Relaxed structures from a DFT study of gaseous Hf(NEt2)3; name: tris(diethylamido)hafnium

They can include metastable forms and fragments. An ion may have rearranged or come apart. Learned potentials proposed many of the starting structures.

The neutral form of Hf(NEt2)3 (12 C, 30 H, 1 Hf and 3 N atoms, doublet), relaxed in ωB97X-D3(BJ):
46
pbc="F F F"
Hf 0.002 -0.118 0.801
C -2.964 0.969 -1.715
C -2.855 0.187 -0.404
N -1.858 0.706 0.521
C -2.244 1.95 1.164
C -1.198 2.398 2.181
H -3.252 2.018 -1.543
H -3.721 0.52 -2.378
H -1.997 0.966 -2.242
H -3.847 0.156 0.091
H -2.602 -0.859 -0.644
H -2.39 2.762 0.424
H -3.22 1.825 1.676
H -1.506 3.322 2.693
H -0.225 2.604 1.701
H -1.042 1.623 2.952
C 0.746 2.665 -1.265
C 1.913 2.248 -0.377
N 1.62 1.031 0.348
C 2.777 0.347 0.911
C 3.498 1.108 2.024
H 0.977 3.593 -1.811
H 0.519 1.876 -1.999
H -0.166 2.838 -0.673
H 2.163 3.08 0.312
H 2.814 2.097 -1.007
H 2.438 -0.63 1.329
H 3.498 0.085 0.109
H 2.8 1.337 2.844
H 3.913 2.057 1.652
H 4.333 0.514 2.43
C 0.492 -2.562 -2.536
C 1.112 -2.345 -1.155
N 0.163 -1.902 -0.148
C -0.892 -2.839 0.22
C -0.4 -4.133 0.867
H -0.015 -1.644 -2.877
H -0.25 -3.376 -2.529
H 1.266 -2.827 -3.275
H 1.626 -3.272 -0.835
H 1.896 -1.574 -1.233
H -1.561 -2.326 0.943
H -1.535 -3.082 -0.649
H -1.251 -4.756 1.187
H 0.203 -4.732 0.166
H 0.222 -3.908 1.747

The cation of Hf(NEt2)3 (12 C, 30 H, 1 Hf and 3 N atoms, charge +1, singlet), relaxed in ωB97X-D3(BJ):
46
pbc="F F F"
Hf -0.27 0.264 0.643
C -1.974 0.067 -2.458
C -1.782 1.485 -1.947
N -1.1 1.527 -0.661
C -0.922 2.888 -0.148
C -0.371 2.876 1.285
H -2.47 0.081 -3.44
H -1.008 -0.448 -2.575
H -2.595 -0.525 -1.77
H -2.763 1.99 -1.857
H -1.199 2.073 -2.682
H -1.893 3.414 -0.143
H -0.24 3.473 -0.791
H -0.327 3.888 1.708
H -1.033 2.317 1.985
H 0.668 2.494 1.339
C 1.549 -0.495 2.534
C 2.465 -0.209 1.337
N 1.681 0.327 0.227
C 2.454 0.949 -0.845
C 3.388 -0.007 -1.583
H 0.824 -1.306 2.324
H 1.017 0.422 2.877
H 2.113 -0.829 3.415
H 3.236 0.523 1.642
H 2.994 -1.139 1.063
H 3.045 1.786 -0.426
H 1.736 1.39 -1.555
H 2.83 -0.844 -2.029
H 3.91 0.526 -2.392
H 4.157 -0.424 -0.915
C 0.669 -2.712 -1.083
C -0.691 -2.781 -0.41
N -1.009 -1.57 0.333
C -2.278 -1.664 1.055
C -2.503 -0.435 1.947
H 0.867 -3.639 -1.64
H 0.72 -1.873 -1.792
H 1.474 -2.579 -0.345
H -0.728 -3.649 0.274
H -1.477 -2.953 -1.171
H -3.132 -1.763 0.359
H -2.279 -2.565 1.696
H -3.404 -0.545 2.565
H -2.666 0.492 1.363
H -1.682 -0.297 2.687

The anion of Hf(NEt2)3 (12 C, 30 H, 1 Hf and 3 N atoms, charge -1, singlet), relaxed in ωB97X-D3(BJ):
46
pbc="F F F"
Hf -0.469 0.445 -0.468
C 3.562 -0.736 0.043
C 2.682 0.479 -0.276
N 1.498 0.182 -1.053
C 1.714 -0.382 -2.371
C 2.465 0.524 -3.35
H 2.972 -1.514 0.554
H 3.99 -1.184 -0.869
H 4.403 -0.449 0.697
H 3.312 1.251 -0.768
H 2.349 0.925 0.676
H 0.717 -0.592 -2.808
H 2.234 -1.365 -2.317
H 3.493 0.733 -3.009
H 2.533 0.05 -4.346
H 1.931 1.481 -3.45
C -3.865 -1.433 -1.407
C -2.994 -0.908 -0.263
N -1.595 -1.289 -0.316
C -1.349 -2.685 -0.069
C 0.14 -3.007 -0.008
H -3.466 -1.073 -2.368
H -4.904 -1.073 -1.302
H -3.89 -2.536 -1.429
H -3.051 0.205 -0.301
H -3.445 -1.21 0.71
H -1.825 -2.991 0.893
H -1.815 -3.328 -0.845
H 0.302 -4.08 0.189
H 0.632 -2.423 0.785
H 0.637 -2.747 -0.956
C -1.091 -0.109 2.963
C -0.662 1.327 2.678
N -0.418 1.553 1.277
C 0.161 2.845 0.961
C -0.736 4.055 1.233
H -1.263 -0.258 4.043
H -2.019 -0.355 2.426
H -0.322 -0.821 2.625
H -1.443 2.011 3.074
H 0.257 1.555 3.266
H 1.13 2.979 1.495
H 0.401 2.858 -0.127
H -0.236 4.989 0.919
H -1.673 3.953 0.664
H -0.983 4.149 2.304
